Relaxed structures: TlBiCl4

Films of TlBiCl4 with (010) faces were cut to different thicknesses. Each has the bulk's composition, and bare surfaces. Indices refer to the conventional cell of the ordered crystal (Cmmm). The in-plane lattice was held at the bulk's, and all atoms relaxed.

The (010) surface of TlBiCl4 (Cmmm), 5.1 Å film, relaxed in PBEsol (GPAW):
6
Lattice="4.1486 0 0 0 9.8074 0 0 0 16.6462" pbc="T T F"
Cl 2.074 0 6.516
Bi 0 0 8.323
Cl 0 2.693 8.323
Tl 2.074 4.904 8.323
Cl 0 7.114 8.323
Cl 2.074 0 10.13

The (010) surface of TlBiCl4 (Cmmm), 10.1 Å film, relaxed in PBEsol (GPAW):
12
Lattice="4.1486 0 0 0 9.8074 0 0 0 21.6985" pbc="T T F"
Cl 2.074 0 6.342
Bi 0 0 8.115
Cl 0 2.675 8.115
Cl 0 7.133 8.115
Tl 2.074 4.904 8.576
Cl 2.074 0 9.986
Cl 2.074 4.904 11.712
Tl 2.074 0 13.123
Cl 0 2.229 13.583
Bi 0 4.904 13.584
Cl 0 7.578 13.583
Cl 2.074 4.904 15.357

The (010) surface of TlBiCl4 (Cmmm), 15.2 Å film, relaxed in PBEsol (GPAW):
18
Lattice="4.1486 0 0 0 9.8074 0 0 0 26.7508" pbc="T T F"
Cl 2.074 0 6.535
Bi 0 0 8.319
Cl 0 2.671 8.3
Cl 0 7.136 8.3
Tl 2.074 4.904 8.39
Cl 2.074 0 10.172
Cl 2.074 4.904 11.544
Tl 2.074 0 13.375
Cl 0 2.257 13.375
Bi 0 4.904 13.375
Cl 0 7.55 13.375
Cl 2.074 4.904 15.207
Cl 2.074 0 16.579
Bi 0 0 18.432
Tl 2.074 4.904 18.36
Cl 0 2.671 18.451
Cl 0 7.136 18.451
Cl 2.074 0 20.216

The (010) surface of TlBiCl4 (Cmmm), 20.2 Å film, relaxed in PBEsol (GPAW):
24
Lattice="4.1486 0 0 0 9.8074 0 0 0 31.8031" pbc="T T F"
Cl 2.074 0 6.329
Bi 0 0 8.106
Cl 0 2.679 8.092
Cl 0 7.129 8.092
Tl 2.074 4.904 8.512
Cl 2.074 0 9.969
Cl 2.074 4.904 11.696
Tl 2.074 0 13.179
Cl 0 2.245 13.503
Bi 0 4.904 13.541
Cl 0 7.563 13.503
Cl 2.074 4.904 15.353
Cl 2.074 0 16.45
Bi 0 0 18.262
Cl 0 2.659 18.3
Cl 0 7.148 18.3
Tl 2.074 4.904 18.624
Cl 2.074 0 20.107
Cl 2.074 4.904 21.834
Tl 2.074 0 23.291
Cl 0 2.225 23.711
Bi 0 4.904 23.697
Cl 0 7.582 23.711
Cl 2.074 4.904 25.474
